Relaxed surfaces of PbTiSnO6 (Pca21)

Miller indices refer to the conventional cell with roughly a = 5.7 Å, b = 14.3 Å, c = 5.2 Å. A slab's termination, or an adsorbate's site, needn't be the most stable one. Unless it was free, the lattice is the bulk crystal's, which may come from another functional.

A (131) slab (144 O, 24 Pb, 24 Sn and 24 Ti atoms), relaxed in r2SCAN+rVV10 with the first 74 atoms held:
216
Lattice="7.6998 0 0 2.7177 18.3417 0 0 0 32.4452" pbc="T T F"
O 0.254 0.197 13.152
O 7.667 3.216 13.321
O 6.831 15.373 13.614
O 3.352 9.379 13.79
O 1.37 5.798 13.937
O 4.542 11.871 13.915
O 7.907 17.922 13.919
O 4.531 2.377 14.008
O 8.327 8.825 14.123
O 3.838 14.771 14.126
O 5.85 5.5 14.431
Ti 3.727 0.659 14.498
Pb 1.837 3.698 14.534
Ti 5.086 10.014 14.646
Sn 2.986 12.963 14.601
Sn 8.572 16.011 14.594
Pb 7.423 6.926 14.671
O 5.116 17.575 14.693
O 9.312 11.428 14.808
O 1.993 1.632 14.934
Pb 6.146 3.438 14.859
O 5.553 8.214 14.883
Ti 0.621 0.237 15.023
Pb 4.032 6.665 14.996
O 8.944 14.057 15.014
Sn 7.532 12.568 15.093
Sn 5.418 15.616 15.086
Ti 1.98 9.592 15.171
O 6.968 1.426 15.547
O 3.483 4.658 15.479
O 10.128 16.916 15.514
O 6.548 10.811 15.575
O 5.951 13.686 15.712
O 2.418 7.723 15.849
O 7.964 4.239 15.875
O 3.758 10.129 16.08
O 7.199 16.138 16.138
O 4.194 0.815 16.307
O 3.358 12.972 16.6
O 7.579 6.978 16.776
O 5.597 3.397 16.923
O 8.769 9.47 16.901
O 4.435 15.521 16.905
O 3.776 18.317 16.994
O 4.855 6.424 17.108
O 8.065 12.37 17.112
O 2.378 3.099 17.417
Pb 6.064 1.297 17.52
Ti 2.972 16.6 17.484
Ti 1.613 7.613 17.632
Sn 7.213 10.562 17.587
Sn 5.1 13.61 17.58
Pb 3.95 4.525 17.657
O 9.344 15.174 17.679
Pb 2.673 1.037 17.844
O 5.84 9.027 17.794
O 2.081 5.813 17.868
O 8.938 17.572 17.92
Pb 8.26 4.264 17.981
O 5.472 11.656 17.999
Ti 7.566 16.178 18.009
Sn 4.059 10.167 18.078
Sn 9.645 13.215 18.071
Ti 6.207 7.191 18.157
O 7.711 2.257 18.464
O 6.655 14.515 18.5
O 6.214 17.366 18.533
O 3.076 8.41 18.561
O 2.479 11.285 18.698
O 6.645 5.322 18.835
O 4.491 1.838 18.861
O 7.985 7.728 19.066
O 3.726 13.737 19.124
O 3.44 16.755 19.293
O 6.951 8.065 7.352
O 3.421 1.749 7.668
O 8.465 10.707 7.855
O 2.583 14.065 7.901
O 0.358 1.124 7.993
O 4.371 4.38 8.043
O 3.67 7.125 7.983
O 3.721 16.509 7.981
O 7.533 13.535 8.137
O 5.065 10.35 8.225
Pb 8.639 8.631 8.503
O 1.56 4.007 8.582
Ti 3.072 5.489 8.573
Pb 6.745 11.648 8.644
O 8.533 16.3 8.631
Sn 4.937 2.547 8.68
Pb 5.35 8.191 8.69
O 4.827 13.001 8.72
Ti 4.057 14.897 8.742
Sn 10.034 17.776 8.656
O 1.197 6.417 8.752
O 5.496 0.514 8.851
Sn 1.881 2.004 8.908
Pb 3.329 11.524 9.013
Ti 8.856 14.315 9.013
Sn 6.849 17.378 9.232
Ti 7.701 5.017 9.25
O 6.642 3.337 9.447
O 2.729 9.483 9.37
O 6.255 6.188 9.543
O 5.836 15.631 9.538
O 2.487 0.099 9.724
O 7.124 9.143 9.918
O 9.385 12.531 9.898
O 2.953 14.988 10.184
O 3.638 2.578 10.253
O 3.415 5.578 10.388
O 10.3 17.77 10.655
O 4.785 8.176 10.808
O 6.819 11.798 10.8
O 0.934 1.967 10.861
O 8.022 14.263 10.935
O 8.064 4.772 11.027
O 4.124 11.21 11.089
O 7.353 17.161 11.177
O 1.627 7.911 11.37
Ti 7.184 2.981 11.503
Pb 5.328 6.134 11.488
Sn 1.643 0.079 11.593
Pb 3.208 9.342 11.645
Ti 8.552 12.461 11.623
Sn 6.453 15.323 11.583
O 5.871 1.615 11.689
O 5.062 13.816 11.797
O 5.484 4.04 11.9
Pb 1.968 5.901 11.926
O 9.05 10.618 11.877
Ti 4.071 2.673 12.036
Pb 7.512 9.101 11.983
O 4.734 16.458 12.024
Sn 3.309 14.966 12.142
Sn 8.917 18.006 12.136
Ti 5.484 11.981 12.172
O 3.171 0.986 12.543
O 6.967 7.075 12.478
O 2.737 3.865 12.589
O 2.322 13.214 12.608
O 9.44 16.091 12.754
O 3.783 6.685 12.886
O 5.864 10.105 12.856
O 7.217 12.522 13.103
O 7.555 10.545 19.586
O 4.102 4.566 19.757
O 2.107 0.991 19.903
O 5.299 7.056 19.869
O 8.669 13.104 19.882
O 8.018 15.908 19.988
O 1.371 4.025 20.083
O 4.587 9.966 20.095
O 6.585 0.671 20.454
Sn 9.283 11.18 20.516
Ti 7.224 14.179 20.498
Pb 5.267 17.248 20.46
Pb 0.459 2.123 20.594
Ti 5.803 5.206 20.585
Sn 3.745 8.14 20.555
O 5.855 12.776 20.697
O 2.348 6.618 20.809
O 6.323 3.418 20.892
O 5.465 15.19 20.936
Pb 9.614 16.934 20.897
Pb 4.779 1.869 21.002
O 2.009 9.257 21.004
Ti 4.13 13.865 21.005
Sn 8.29 7.785 21.082
Sn 6.155 10.797 21.079
Ti 2.726 4.749 21.163
O 7.274 6.038 21.538
O 3.147 12.088 21.481
O 6.889 18.169 21.456
O 2.755 14.935 21.625
O 3.155 2.912 21.832
O 6.739 8.897 21.755
O 3.741 17.69 21.888
O 4.521 5.316 22.028
O 7.956 11.379 22.062
O 7.717 14.354 22.249
O 4.234 8.12 22.488
O 0.684 2.114 22.669
O 1.785 4.661 22.87
O 5.166 10.753 22.874
O 9.047 16.952 22.993
O 4.551 13.503 23.078
O 5.544 1.603 23.153
O 1.143 7.539 23.186
Ti 3.59 11.742 23.225
Sn 7.894 5.726 23.455
Pb 7.315 18.078 23.566
Sn 5.917 8.864 23.696
O 2.426 10.321 23.697
Pb 9.531 14.828 23.705
O 5.822 16.581 23.74
Ti 2.442 2.853 23.785
Ti 8.234 11.351 23.924
Pb 6.283 14.399 23.893
O 6.565 4.265 23.996
Sn 4.738 5.379 24.032
Sn 2.904 8.299 23.993
Pb 3.884 17.69 24.021
O 2.774 0.915 24.094
Ti 7.25 2.296 24.067
O 6.281 6.828 24.137
O 2.103 12.716 24.056
O 3.833 3.671 24.542
O 7.521 9.778 24.455
O 6.993 12.476 24.488
O 3.227 6.449 24.709
O 3.421 15.772 24.707
O 7.399 0.634 24.836
O 1.035 3.023 24.934
O 4.462 9.027 25.023
O 7.88 15.201 24.971
